Relaxed structures: P-3m1 MgBr2(0001) on C2/m MnPS3(001)

7 cells of MgBr2(0001) on 3 of MnPS3(001), with [1-540] along [010]; the film is strained by +3.2% and +3.2% in the plane and −2.1% along its normal. The learned potential PET-MAD placed the film on the substrate, for up to three pairs of terminations. DFT then relaxed up to 6 Å on each side of the interface, with the rest of the substrate held and the rest of the film rigid, and the same atoms of each slab alone.

The interface (42 Br, 21 Mg, 18 Mn, 18 P and 54 S atoms), relaxed in r2SCAN+rVV10:
153
Lattice="0 10.4383 0 -9.0411 5.2192 0 0 0 48" pbc="T T F"
S -2.995 3.523 6.535
S -5.934 5.219 6.543
S -9.023 6.915 6.535
S -2.995 6.915 6.535
S -6.009 8.742 6.535
S -8.947 10.438 6.543
S -2.92 10.438 6.543
S -6.009 12.134 6.535
S -9.023 13.962 6.535
P -3.972 5.219 7.055
P -6.986 10.438 7.055
P -0.959 10.438 7.055
Mn -0.961 3.475 8.152
Mn -6.989 6.963 8.152
Mn -0.961 6.963 8.152
Mn -3.975 8.694 8.152
Mn -3.975 12.182 8.152
Mn -6.989 13.913 8.152
P -3.978 5.219 9.25
P -6.992 10.438 9.25
P -0.964 10.438 9.25
S -1.941 1.696 9.769
S -4.955 3.523 9.769
S -8.044 5.219 9.761
S -2.017 5.219 9.761
S -4.955 6.915 9.769
S -7.968 8.742 9.769
S -1.941 8.742 9.769
S -5.03 10.438 9.761
S -7.968 12.134 9.769
S -1.008 3.523 13.032
S -3.946 5.219 13.04
S -7.035 6.915 13.032
S -1.008 6.915 13.032
S -4.022 8.742 13.032
S -6.96 10.438 13.04
S -0.932 10.438 13.04
S -4.022 12.134 13.032
S -7.035 13.962 13.032
P -8.012 5.219 13.552
P -1.985 5.219 13.552
P -4.998 10.438 13.552
Mn -1.988 1.744 14.649
Mn -5.001 3.475 14.649
Mn -5.001 6.963 14.649
Mn -8.015 8.694 14.649
Mn -1.988 8.694 14.649
Mn -8.015 12.182 14.649
P -8.018 5.219 15.746
P -1.99 5.219 15.746
P -5.004 10.438 15.746
S -2.967 3.523 16.266
S -6.057 5.219 16.258
S -0.029 5.219 16.258
S -8.995 6.915 16.266
S -2.967 6.915 16.266
S -5.981 8.742 16.266
S -3.043 10.438 16.258
S -5.981 12.134 16.266
S -8.995 13.962 16.266
S -2.037 1.702 19.522
S -5.046 3.519 19.53
S -7.989 5.219 19.533
S -1.962 5.22 19.537
S -5.044 6.92 19.526
S -8.058 8.739 19.525
S -2.033 8.737 19.52
S -4.981 10.438 19.533
S -8.057 12.137 19.526
P -6.024 5.221 20.047
P -9.037 10.437 20.047
P -3.013 10.437 20.039
Mn -0.003 1.746 21.139
Mn -3.017 3.476 21.148
Mn -3.013 6.961 21.146
Mn -6.027 8.695 21.147
Mn 0.001 8.694 21.14
Mn -6.03 12.181 21.15
P -6.028 5.225 22.247
P 0.001 5.218 22.247
P -3.014 10.434 22.235
S -1.049 10.438 22.737
S -0.989 3.521 22.761
S -4.066 5.222 22.772
S -7.015 6.925 22.76
S -0.975 6.92 22.762
S -3.987 8.732 22.759
S -7.079 10.435 22.772
S -3.996 12.129 22.766
S -7.009 13.966 22.769
Br -3.557 2.983 26.255
Br -6.143 5.949 26.263
Br -2.282 6.708 26.252
Br -8.717 8.938 26.26
Br -4.858 9.7 26.259
Br -0.975 10.434 26.294
Br -7.444 12.662 26.256
Mg -5.714 3.721 27.716
Mg -1.844 4.471 27.711
Mg -8.295 6.706 27.733
Mg -4.42 7.453 27.715
Mg -0.551 8.19 27.724
Mg -7.008 10.435 27.712
Mg -3.135 11.185 27.727
Br -1.411 2.24 29.18
Br -3.992 5.214 29.174
Br -0.122 5.955 29.171
Br -6.57 8.196 29.173
Br -2.706 8.94 29.178
Br -5.287 11.928 29.174
Br -7.862 14.9 29.179
Br -3.559 2.981 32.401
Br -6.142 5.963 32.401
Br -2.267 6.709 32.401
Br -8.725 8.945 32.401
Br -4.85 9.691 32.401
Br -0.976 10.437 32.401
Br -7.433 12.674 32.401
Mg -5.712 3.726 33.855
Mg -1.837 4.472 33.855
Mg -8.295 6.709 33.855
Mg -4.42 7.454 33.855
Mg -0.545 8.2 33.855
Mg -7.003 10.437 33.855
Mg -3.128 11.182 33.855
Br -1.407 2.235 35.308
Br -3.99 5.218 35.308
Br -0.115 5.963 35.308
Br -6.573 8.2 35.308
Br -2.698 8.945 35.308
Br -5.281 11.928 35.308
Br -7.864 14.91 35.308
Br -3.552 2.975 38.555
Br -6.135 5.957 38.555
Br -2.261 6.703 38.555
Br -8.719 8.94 38.555
Br -4.844 9.685 38.555
Br -0.969 10.431 38.555
Br -7.427 12.668 38.555
Mg -5.702 3.72 40.008
Mg -1.827 4.465 40.008
Mg -8.285 6.702 40.008
Mg -4.41 7.448 40.008
Mg -0.535 8.193 40.008
Mg -6.993 10.43 40.008
Mg -3.119 11.176 40.008
Br -1.401 2.23 41.47
Br -3.984 5.212 41.47
Br -0.109 5.958 41.47
Br -6.567 8.195 41.47
Br -2.692 8.94 41.47
Br -5.275 11.923 41.47
Br -7.858 14.905 41.47

The strained slab of P-3m1 MgBr2(0001) alone (42 Br and 21 Mg atoms), relaxed in r2SCAN+rVV10:
63
Lattice="0 10.4383 0 -9.0411 5.2192 0 0 0 28.8" pbc="T T F"
Br -3.56 2.98 6.793
Br -6.143 5.963 6.793
Br -2.268 6.708 6.793
Br -8.726 8.945 6.793
Br -4.851 9.691 6.793
Br -0.976 10.436 6.793
Br -7.434 12.673 6.793
Mg -5.713 3.728 8.254
Mg -1.839 4.473 8.254
Mg -8.296 6.71 8.254
Mg -4.422 7.456 8.254
Mg -0.547 8.201 8.254
Mg -7.005 10.438 8.254
Mg -3.13 11.184 8.254
Br -1.407 2.234 9.707
Br -3.99 5.216 9.707
Br -0.115 5.962 9.707
Br -6.573 8.199 9.707
Br -2.698 8.944 9.707
Br -5.282 11.927 9.707
Br -7.865 14.909 9.707
Br -3.557 2.982 12.939
Br -6.141 5.965 12.939
Br -2.266 6.71 12.939
Br -8.724 8.947 12.939
Br -4.849 9.693 12.939
Br -0.974 10.438 12.939
Br -7.432 12.675 12.939
Mg -5.71 3.728 14.392
Mg -1.835 4.473 14.392
Mg -8.293 6.71 14.392
Mg -4.419 7.456 14.392
Mg -0.544 8.201 14.392
Mg -7.002 10.438 14.392
Mg -3.127 11.184 14.392
Br -1.405 2.237 15.845
Br -3.988 5.219 15.845
Br -0.114 5.965 15.845
Br -6.572 8.201 15.845
Br -2.697 8.947 15.845
Br -5.28 11.929 15.845
Br -7.863 14.912 15.845
Br -3.551 2.977 19.092
Br -6.134 5.959 19.092
Br -2.259 6.704 19.092
Br -8.717 8.941 19.092
Br -4.843 9.687 19.092
Br -0.968 10.432 19.092
Br -7.426 12.669 19.092
Mg -5.701 3.721 20.545
Mg -1.826 4.467 20.545
Mg -8.284 6.704 20.545
Mg -4.409 7.449 20.545
Mg -0.534 8.195 20.545
Mg -6.992 10.432 20.545
Mg -3.117 11.177 20.545
Br -1.399 2.231 22.007
Br -3.982 5.214 22.007
Br -0.108 5.959 22.007
Br -6.566 8.196 22.007
Br -2.691 8.942 22.007
Br -5.274 11.924 22.007
Br -7.857 14.906 22.007
